Relaxed structures from a DFT study of S on As's site at the As core of the 90° Shockley partial in GaAs (F-43m)

They can include metastable forms and reference structures, such as a clean host or a free molecule. Learned potentials proposed many of the starting structures, and made any amorphous part.

The defect in the dipole's cell (As287Ga288S, charge +1), relaxed in r2SCAN:
576
Lattice="19.6274 -19.6999 0.0151 21.968 19.6999 -0.0305 0 0 16.0337" pbc="T T T"
Ga 22.724 -15.997 0.01
As 15.681 -13.531 0.01
As 22.625 -13.541 0.007
Ga 18.004 -12.71 0.011
As 17.971 -10.25 0.007
As 10.98 -10.25 0.021
Ga 20.291 -9.436 0.005
As 20.325 -6.976 0.006
As 27.2 -6.99 -0.001
Ga 22.642 -6.154 0.002
Ga 29.502 -6.202 0.018
Ga 8.601 -6.112 0.017
Ga 15.707 -6.14 0
As 8.504 -3.658 0.016
As 22.764 -3.693 0
As 29.56 -3.743 0.012
Ga 3.812 -2.863 0.012
Ga 18.192 -2.87 0
Ga 25.082 -2.863 -0.007
As 18.535 -0.424 0
Ga 1.105 0.416 0.021
As 35.445 2.827 0.003
As 21.141 2.872 -0.006
As 14.36 2.998 -0.01
Ga 16.641 3.745 -0.002
Ga 23.465 3.711 0.002
Ga 37.758 3.712 -0.013
As 30.603 6.107 0.03
As 16.706 6.182 0.005
As 23.584 6.185 -0.007
Ga 18.996 6.98 -0.014
Ga 25.923 6.971 0.004
Ga 32.942 6.962 -0.001
As 12.133 9.408 -0.014
As 19.026 9.426 0.021
As 25.927 9.432 -0.006
Ga 14.426 10.205 0.024
Ga 28.271 10.27 0.019
As 21.29 12.718 0.007
As 28.245 12.729 -0.007
Ga 16.678 13.468 -0.012
Ga 23.588 13.555 -0.025
As 23.472 16.003 -0.023
Ga 18.844 16.799 -0.022
As 3.446 -0.415 0.077
Ga 7.909 0.396 0.058
Ga 30.588 3.621 0.086
As 14.399 12.643 0.068
Ga 31.868 -3.016 0.215
Ga 13.889 0.615 0.268
As 32.427 -0.626 0.724
Ga 11.645 0.607 1.302
As 34.721 -0.615 1.742
Ga 12.184 -6.047 1.943
As 12.244 -3.566 1.851
As 28.79 -0.474 1.948
Ga 24.325 0.425 1.932
As 10.971 2.929 1.894
Ga 8.704 7.008 1.944
As 16.982 -16.817 2.011
Ga 19.288 -15.985 2.015
As 19.172 -13.534 2.012
As 26.046 -13.508 1.988
Ga 14.475 -12.743 2.016
Ga 21.478 -12.716 2.009
As 14.467 -10.261 2.009
As 21.441 -10.261 2.007
As 28.306 -10.26 1.988
Ga 30.614 -9.51 2.001
Ga 9.822 -9.383 2.029
Ga 16.804 -9.433 2.014
Ga 23.743 -9.435 2.006
As 30.603 -7.082 2.007
As 16.842 -6.965 2.018
As 23.769 -6.982 2.005
As 9.831 -6.894 2.016
Ga 19.179 -6.154 2.011
Ga 26.073 -6.175 2.001
As 5.018 -3.675 2.026
As 19.307 -3.693 2.016
As 26.165 -3.716 1.998
Ga 35.1 -3.034 2.008
Ga 21.643 -2.861 2.001
Ga 28.468 -2.933 2.013
Ga 14.689 -2.808 1.978
As 21.973 -0.41 1.984
Ga 17.505 0.411 2.031
Ga 39.27 0.431 1.971
As 4.239 2.87 1.998
As 17.721 2.874 2.004
As 24.638 2.877 1.987
Ga 34.157 3.576 2.008
Ga 20.026 3.696 2.003
Ga 27.013 3.666 1.997
Ga 6.494 3.751 1.96
Ga 13.213 3.817 1.968
As 27.095 6.138 2.001
As 34.103 6.076 1.995
As 13.269 6.236 2.001
As 20.119 6.172 2.003
Ga 29.444 6.946 2.041
Ga 15.571 6.981 2.01
Ga 22.432 6.953 2.003
As 15.576 9.417 2.025
S 22.466 9.447 2
As 29.462 9.433 2.014
Ga 17.855 10.25 2.008
Ga 24.814 10.289 2.001
As 17.823 12.692 2.007
As 24.74 12.736 1.995
Ga 20.101 13.532 1.995
Ga 27.083 13.565 2.001
As 20.003 15.98 1.983
Ga 22.283 16.82 1.98
As 21.956 19.273 1.985
Ga 32.885 -6.302 2.115
Ga 7.345 -2.795 2.063
As 15.214 -0.397 2.059
Ga 4.647 0.423 2.064
As 31.709 2.773 2.138
As 32.851 -3.872 2.24
As 7.028 -0.342 2.202
Ga 31.033 0.398 2.454
As 11.757 -0.361 3.632
Ga 11.197 -2.749 3.912
As 38.074 -0.43 3.914
Ga 27.645 0.405 3.902
Ga 35.69 0.416 3.88
Ga 9.859 3.798 3.923
As 9.846 6.231 3.941
As 20.44 -16.825 4.018
Ga 22.733 -15.996 4.021
As 15.677 -13.543 4.015
As 22.62 -13.546 4.014
Ga 18.002 -12.719 4.014
Ga 24.911 -12.724 4.007
As 10.981 -10.26 4.026
As 17.973 -10.26 4.013
As 24.866 -10.277 4.008
Ga 27.161 -9.48 3.998
Ga 13.307 -9.385 4.005
Ga 20.293 -9.443 4.011
As 20.329 -6.985 4.01
As 27.157 -7.045 4.005
As 13.326 -6.897 3.983
Ga 29.465 -6.335 4.011
Ga 22.641 -6.156 4.007
Ga 15.684 -6.109 4.02
Ga 8.68 -5.996 4.026
As 29.458 -3.919 4.001
As 36.232 -3.767 4.032
As 22.76 -3.699 4.002
As 15.78 -3.643 4.029
As 8.7 -3.492 4.03
Ga 3.786 -2.875 4.02
Ga 18.162 -2.851 4.017
Ga 25.073 -2.875 3.998
As 3.443 -0.422 4.018
As 25.347 -0.419 3.972
Ga 1.126 0.421 3.995
Ga 14.056 0.393 4.046
Ga 20.872 0.416 4.021
As 28.15 2.829 4.025
As 14.286 2.868 3.955
As 21.154 2.873 4.004
As 35.416 2.858 3.996
As 7.575 2.995 3.988
Ga 16.58 3.678 4.003
Ga 23.479 3.705 3.987
Ga 37.755 3.7 3.978
As 16.677 6.135 4.011
As 23.598 6.187 4.006
Ga 32.944 6.948 4.008
Ga 12.135 7.014 4.003
Ga 18.972 6.95 4.017
Ga 25.937 6.983 4
As 12.128 9.442 4.01
As 19.014 9.403 3.989
As 25.95 9.452 4.005
Ga 14.435 10.194 4.039
Ga 21.292 10.26 4.03
Ga 28.3 10.311 4.001
As 21.281 12.704 3.982
As 28.305 12.789 4
Ga 16.678 13.485 4.021
Ga 23.577 13.543 4.008
As 23.455 15.991 3.987
Ga 18.846 16.819 3.981
As 18.525 -0.406 4.075
Ga 30.572 3.613 4.133
As 30.598 6.099 4.074
As 14.417 12.622 4.079
Ga 31.666 -3.043 4.244
Ga 8.071 0.606 4.287
As 31.153 -0.638 4.771
Ga 10.31 0.597 5.326
As 28.85 -0.622 5.762
As 34.775 -0.48 5.928
Ga 39.249 0.42 5.928
As 10.941 2.921 5.904
As 16.959 -16.825 6.016
Ga 19.273 -15.997 6.02
As 19.162 -13.542 6.022
As 26.045 -13.506 6.025
Ga 14.511 -12.701 6.019
Ga 21.471 -12.725 6.02
As 21.432 -10.269 6.018
As 28.309 -10.261 6.002
As 14.485 -10.234 6.006
Ga 30.609 -9.485 6.03
Ga 9.815 -9.388 6.027
Ga 16.818 -9.424 6.015
Ga 23.734 -9.445 6.01
As 30.601 -7.055 6.039
As 16.856 -6.965 6.009
As 23.755 -6.995 6.013
As 9.828 -6.899 6.028
Ga 19.189 -6.154 6.012
Ga 26.059 -6.204 6.011
Ga 12.178 -6.05 6.007
As 26.126 -3.755 6.011
As 5.001 -3.695 6.016
As 19.317 -3.698 6.008
As 12.23 -3.564 6.005
Ga 28.424 -3.027 5.986
Ga 21.652 -2.866 6.008
Ga 35.074 -2.943 6.019
Ga 7.31 -2.807 6.014
As 21.988 -0.416 6.017
Ga 24.302 0.443 5.994
As 4.235 2.876 6.013
As 17.694 2.861 6.012
As 24.616 2.895 6.003
Ga 13.232 3.709 5.969
Ga 20.009 3.678 6.008
Ga 26.975 3.7 6
Ga 34.235 3.692 6.038
Ga 6.501 3.754 6.017
As 20.119 6.141 6.014
As 13.257 6.16 5.99
As 27.078 6.162 6.016
As 34.155 6.154 6.012
Ga 8.709 7 5.963
Ga 15.552 6.955 6.019
Ga 22.424 6.968 6.015
Ga 29.423 6.977 6.048
As 15.583 9.398 6.033
As 22.481 9.426 5.997
As 29.447 9.453 6.018
Ga 17.876 10.224 6.012
Ga 24.788 10.27 6.016
As 17.837 12.666 6.007
As 24.754 12.723 6.004
Ga 20.113 13.52 6.003
Ga 27.073 13.555 6.001
As 20.008 15.979 5.984
Ga 22.286 16.828 5.992
As 21.973 19.285 5.965
Ga 32.894 -6.291 6.094
Ga 14.643 -2.782 6.056
As 6.751 -0.401 6.095
Ga 4.471 0.415 6.055
Ga 17.324 0.414 6.072
As 32.864 -3.857 6.174
As 14.932 -0.332 6.197
As 31.907 2.826 6.153
Ga 32.548 0.443 6.461
As 10.2 -0.388 7.636
Ga 10.818 -2.773 7.912
As 25.504 -0.415 7.936
Ga 27.897 0.42 7.897
Ga 35.93 0.39 7.883
Ga 9.875 3.769 7.925
As 20.432 -16.825 8.026
Ga 22.725 -15.997 8.026
As 15.68 -13.531 8.027
As 22.625 -13.54 8.024
Ga 18.003 -12.71 8.028
Ga 24.908 -12.681 8.016
As 17.97 -10.25 8.025
As 10.976 -10.249 8.036
As 24.88 -10.237 8.016
Ga 13.314 -9.414 8.013
Ga 20.291 -9.435 8.022
Ga 27.184 -9.438 8.006
As 20.325 -6.976 8.022
As 27.2 -6.989 8.017
As 13.355 -6.942 7.99
Ga 22.642 -6.154 8.019
Ga 29.503 -6.201 8.036
Ga 8.6 -6.11 8.034
Ga 15.705 -6.141 8.016
As 36.226 -3.796 8.004
As 8.505 -3.656 8.034
As 15.832 -3.685 8.011
As 22.763 -3.692 8.017
As 29.56 -3.743 8.03
Ga 3.812 -2.86 8.032
Ga 18.191 -2.871 8.017
Ga 25.081 -2.86 8.008
As 18.534 -0.426 8.017
As 38.226 -0.441 7.964
Ga 1.105 0.417 8.038
Ga 20.853 0.417 8.001
As 35.445 2.826 8.021
As 7.631 2.879 7.998
As 21.141 2.868 8.014
As 28.183 2.86 7.983
As 14.359 2.998 8.007
Ga 16.639 3.746 8.017
Ga 23.468 3.707 8.011
Ga 37.757 3.712 8.005
As 30.6 6.109 8.047
As 9.842 6.203 7.961
As 16.708 6.182 8.023
As 23.582 6.164 8.018
Ga 12.139 6.977 7.992
Ga 18.997 6.987 8.019
Ga 25.911 6.979 8.02
Ga 32.939 6.962 8.016
As 12.138 9.408 8.001
As 19.023 9.434 8.019
As 25.948 9.44 8.019
Ga 14.434 10.203 8.04
Ga 21.312 10.271 8.009
Ga 28.275 10.268 8.028
As 21.283 12.721 8.007
As 28.249 12.73 8.012
Ga 16.684 13.464 8.008
Ga 23.583 13.552 8.009
As 23.474 16.003 7.996
Ga 18.848 16.794 7.994
As 3.447 -0.413 8.094
Ga 7.91 0.399 8.074
Ga 30.585 3.623 8.102
As 14.403 12.642 8.084
Ga 31.869 -3.016 8.234
Ga 13.888 0.615 8.285
As 32.428 -0.627 8.743
Ga 11.644 0.607 9.319
As 34.722 -0.617 9.759
As 12.243 -3.567 9.868
Ga 24.325 0.427 9.949
As 10.97 2.929 9.911
As 16.982 -16.818 10.028
Ga 19.288 -15.986 10.032
As 19.171 -13.534 10.029
As 26.048 -13.507 10.004
Ga 14.473 -12.743 10.033
Ga 21.478 -12.716 10.026
As 14.464 -10.261 10.026
As 21.441 -10.261 10.023
As 28.311 -10.259 10.005
Ga 30.62 -9.51 10.018
Ga 9.818 -9.383 10.046
Ga 16.802 -9.433 10.031
Ga 23.743 -9.434 10.023
As 30.606 -7.082 10.024
As 16.841 -6.966 10.035
As 23.769 -6.981 10.022
As 9.831 -6.893 10.033
Ga 19.178 -6.155 10.028
Ga 26.072 -6.172 10.017
Ga 12.182 -6.048 9.96
As 5.027 -3.665 10.043
As 19.306 -3.694 10.033
As 26.164 -3.713 10.014
Ga 35.104 -3.036 10.025
Ga 21.642 -2.86 10.018
Ga 28.467 -2.931 10.029
Ga 14.687 -2.81 9.995
As 28.789 -0.472 9.965
As 21.972 -0.411 10.001
Ga 17.5 0.406 10.047
Ga 39.271 0.429 9.988
As 4.24 2.872 10.015
As 17.716 2.865 10.02
As 24.635 2.876 10.004
Ga 34.155 3.576 10.025
Ga 20.015 3.693 10.02
Ga 27.007 3.672 10.014
Ga 6.495 3.753 9.976
Ga 13.212 3.816 9.985
As 27.088 6.143 10.017
As 34.1 6.077 10.011
As 13.269 6.236 10.018
As 20.126 6.15 10.019
Ga 8.705 7.009 9.961
Ga 15.571 6.981 10.026
Ga 22.429 6.988 10.019
As 15.583 9.417 10.042
As 22.472 9.447 10.018
As 29.462 9.436 10.031
Ga 17.867 10.242 10.025
Ga 24.785 10.279 10.018
As 17.83 12.687 10.023
As 24.763 12.737 10.012
Ga 20.111 13.526 10.013
Ga 27.082 13.577 10.018
As 20.005 15.976 10
Ga 22.283 16.821 9.997
As 21.957 19.274 10.002
Ga 32.889 -6.304 10.132
Ga 7.349 -2.787 10.08
As 15.211 -0.401 10.076
Ga 4.65 0.426 10.082
Ga 29.437 6.949 10.058
As 7.032 -0.336 10.219
As 31.706 2.775 10.155
As 32.853 -3.873 10.257
Ga 31.032 0.4 10.47
As 11.756 -0.361 11.649
Ga 11.196 -2.749 11.929
As 38.075 -0.433 11.932
Ga 27.644 0.408 11.92
Ga 35.691 0.415 11.896
Ga 9.86 3.799 11.94
As 20.441 -16.824 12.034
Ga 22.734 -15.995 12.037
As 15.677 -13.543 12.031
As 22.62 -13.545 12.031
Ga 18.001 -12.719 12.031
Ga 24.912 -12.723 12.024
As 10.978 -10.259 12.045
As 17.972 -10.26 12.029
As 24.867 -10.276 12.024
Ga 27.162 -9.479 12.013
Ga 13.304 -9.385 12.023
Ga 20.292 -9.442 12.027
As 20.328 -6.985 12.027
As 27.157 -7.044 12.021
As 13.324 -6.897 12
Ga 29.466 -6.335 12.027
Ga 22.641 -6.155 12.024
Ga 15.683 -6.11 12.037
Ga 8.678 -5.995 12.043
As 29.458 -3.919 12.017
As 36.235 -3.769 12.049
As 22.76 -3.698 12.02
As 15.779 -3.644 12.046
As 8.702 -3.49 12.047
Ga 3.787 -2.872 12.034
Ga 18.161 -2.852 12.034
Ga 25.072 -2.872 12.016
As 3.443 -0.42 12.034
As 25.345 -0.416 11.992
Ga 1.127 0.423 12.011
Ga 20.871 0.416 12.038
As 28.146 2.832 12.042
As 14.285 2.867 11.972
As 21.154 2.869 12.018
As 35.415 2.858 12.012
As 7.576 2.998 12.006
Ga 16.578 3.678 12.017
Ga 23.482 3.702 12.011
Ga 37.755 3.7 11.994
As 16.679 6.134 12.027
As 9.847 6.231 11.958
As 23.596 6.166 12.014
Ga 32.941 6.948 12.025
Ga 12.136 7.015 12.019
Ga 18.974 6.957 12.018
Ga 25.926 6.991 12.017
As 12.134 9.442 12.028
As 19.011 9.41 12.024
As 25.97 9.46 12.015
Ga 21.3 10.257 12.024
Ga 28.303 10.309 12.026
As 21.273 12.708 12.017
As 28.309 12.79 12.015
Ga 16.684 13.482 12.035
Ga 23.573 13.541 12.008
As 23.456 15.991 12.003
Ga 18.849 16.814 11.999
As 18.524 -0.408 12.091
Ga 14.055 0.393 12.063
As 30.595 6.101 12.09
Ga 14.443 10.193 12.057
As 14.422 12.621 12.097
Ga 30.568 3.615 12.15
Ga 31.666 -3.044 12.259
Ga 8.072 0.609 12.305
As 31.153 -0.638 12.787
Ga 10.31 0.598 13.344
As 28.849 -0.622 13.778
As 34.775 -0.479 13.944
Ga 39.249 0.42 13.944
As 10.942 2.921 13.922
As 16.959 -16.825 14.032
Ga 19.273 -15.997 14.036
As 19.162 -13.542 14.038
As 26.045 -13.506 14.042
Ga 14.511 -12.701 14.035
Ga 21.471 -12.725 14.036
As 21.432 -10.269 14.034
As 28.309 -10.261 14.018
As 14.485 -10.234 14.022
Ga 30.609 -9.485 14.046
Ga 9.815 -9.388 14.05
Ga 16.818 -9.424 14.032
Ga 23.734 -9.445 14.026
As 16.856 -6.965 14.026
As 23.755 -6.995 14.029
As 9.828 -6.899 14.045
Ga 19.189 -6.154 14.03
Ga 26.059 -6.204 14.027
Ga 12.178 -6.05 14.024
As 26.126 -3.756 14.027
As 5.001 -3.695 14.03
As 19.317 -3.698 14.025
As 12.23 -3.564 14.022
Ga 28.424 -3.027 14.002
Ga 21.652 -2.866 14.026
Ga 35.074 -2.943 14.034
Ga 7.31 -2.807 14.03
As 21.988 -0.416 14.035
Ga 24.302 0.443 14.018
As 4.235 2.876 14.03
As 17.694 2.861 14.027
As 24.616 2.895 14.03
Ga 13.232 3.71 13.986
Ga 20.009 3.678 14.017
Ga 26.975 3.7 14.02
Ga 6.501 3.754 14.035
As 20.119 6.141 14.02
As 13.257 6.16 14.007
As 27.078 6.162 14.029
As 34.155 6.154 14.027
Ga 8.709 7 13.979
Ga 15.552 6.955 14.032
Ga 22.424 6.969 14.01
As 22.48 9.427 14.033
As 29.447 9.453 14.044
Ga 17.876 10.224 14.027
Ga 24.788 10.271 14.011
As 17.837 12.666 14.03
As 24.754 12.723 14.01
Ga 20.113 13.52 14.018
Ga 27.073 13.555 14.01
As 20.008 15.979 14.011
Ga 22.286 16.828 14.004
As 21.974 19.285 13.981
As 30.601 -7.055 14.055
Ga 32.894 -6.291 14.108
Ga 14.642 -2.782 14.073
As 6.751 -0.4 14.111
Ga 4.471 0.414 14.071
Ga 17.324 0.414 14.087
Ga 34.235 3.692 14.054
Ga 29.423 6.976 14.067
As 15.584 9.398 14.061
As 32.864 -3.857 14.189
As 14.932 -0.332 14.214
As 31.907 2.826 14.168
Ga 32.548 0.443 14.477
As 10.199 -0.388 15.654
Ga 10.818 -2.773 15.93
Ga 27.899 0.417 15.914
Ga 35.928 0.391 15.899
Ga 9.874 3.768 15.942
As 20.432 -16.826 16.043
Ga 24.907 -12.681 16.033
As 24.879 -10.237 16.033
Ga 13.317 -9.414 16.031
Ga 27.183 -9.439 16.021
As 13.357 -6.942 16.007
As 36.224 -3.793 16.021
As 15.833 -3.684 16.028
As 25.506 -0.418 15.955
As 38.225 -0.437 15.982
Ga 20.854 0.418 16.018
As 7.631 2.877 16.016
As 28.186 2.858 15.999
As 9.841 6.203 15.978
Ga 12.137 6.977 16.008
Ga 21.303 10.273 16.004
